Relaxed crystal structures

Rb7Mn2F11 (I4/mmm), relaxed in r2SCAN+U:
{"group": "I4/mmm", "cell": {"a": 4.161, "c": 44.814}, "sites": [["Mn", "4e", 0, 0, 0.0483], ["Rb", "2b", 0, 0, 0.5], ["Rb", "4e", 0, 0, 0.4057], ["Rb", "4e", 0, 0, 0.1574], ["Rb", "4e", 0, 0, 0.281], ["F", "2a", 0, 0, 0], ["F", "8g", 0, 0.5, 0.0479], ["F", "4e", 0, 0, 0.0958], ["F", "4e", 0, 0, 0.2191], ["F", "4e", 0, 0, 0.3429]]}

BaMnSbF (P4/nmm), relaxed in r2SCAN+U:
{"group": "P4/nmm", "origin": 2, "cell": {"a": 4.526, "c": 9.838}, "sites": [["F", "2a", 0.75, 0.25, 0], ["Mn", "2b", 0.75, 0.25, 0.5], ["Ba", "2c", 0.25, 0.25, 0.1436], ["Sb", "2c", 0.25, 0.25, 0.6694]]}

Ba3MnSbF5 (P4/nmm), relaxed in r2SCAN+U:
{"group": "P4/nmm", "origin": 2, "cell": {"a": 4.434, "c": 22.339}, "sites": [["Mn", "2b", 0.75, 0.25, 0.5], ["Sb", "2c", 0.25, 0.25, 0.5761], ["Ba", "2c", 0.25, 0.25, 0.0685], ["Ba", "2c", 0.25, 0.25, 0.7944], ["Ba", "2c", 0.25, 0.25, 0.3399], ["F", "2a", 0.75, 0.25, 0], ["F", "4f", 0.75, 0.25, 0.137], ["F", "4f", 0.75, 0.25, 0.2734]]}

Ba3MnSbF5 (P4/nmm), relaxed in PBEsol:
{"group": "P4/nmm", "origin": 2, "cell": {"a": 4.339, "c": 22.054}, "sites": [["Mn", "2b", 0.75, 0.25, 0.5], ["Sb", "2c", 0.25, 0.25, 0.5708], ["Ba", "2c", 0.25, 0.25, 0.0696], ["Ba", "2c", 0.25, 0.25, 0.7912], ["Ba", "2c", 0.25, 0.25, 0.3454], ["F", "2a", 0.75, 0.25, 0], ["F", "4f", 0.75, 0.25, 0.1392], ["F", "4f", 0.75, 0.25, 0.2777]]}

Ba3BiMnF5 (P4/nmm), relaxed in r2SCAN+U:
{"group": "P4/nmm", "origin": 2, "cell": {"a": 4.459, "c": 22.458}, "sites": [["Mn", "2b", 0.75, 0.25, 0.5], ["Bi", "2c", 0.25, 0.25, 0.58], ["Ba", "2c", 0.25, 0.25, 0.0678], ["Ba", "2c", 0.25, 0.25, 0.7965], ["Ba", "2c", 0.25, 0.25, 0.3363], ["F", "2a", 0.75, 0.25, 0], ["F", "4f", 0.75, 0.25, 0.1356], ["F", "4f", 0.75, 0.25, 0.2705]]}

Ra3BiMnF5 (P4/nmm), relaxed in r2SCAN+U:
{"group": "P4/nmm", "origin": 2, "cell": {"a": 4.575, "c": 23.047}, "sites": [["Mn", "2b", 0.75, 0.25, 0.5], ["Bi", "2c", 0.25, 0.25, 0.5761], ["Ra", "2c", 0.25, 0.25, 0.0685], ["Ra", "2c", 0.25, 0.25, 0.7945], ["Ra", "2c", 0.25, 0.25, 0.3399], ["F", "2a", 0.75, 0.25, 0], ["F", "4f", 0.75, 0.25, 0.137], ["F", "4f", 0.75, 0.25, 0.2733]]}
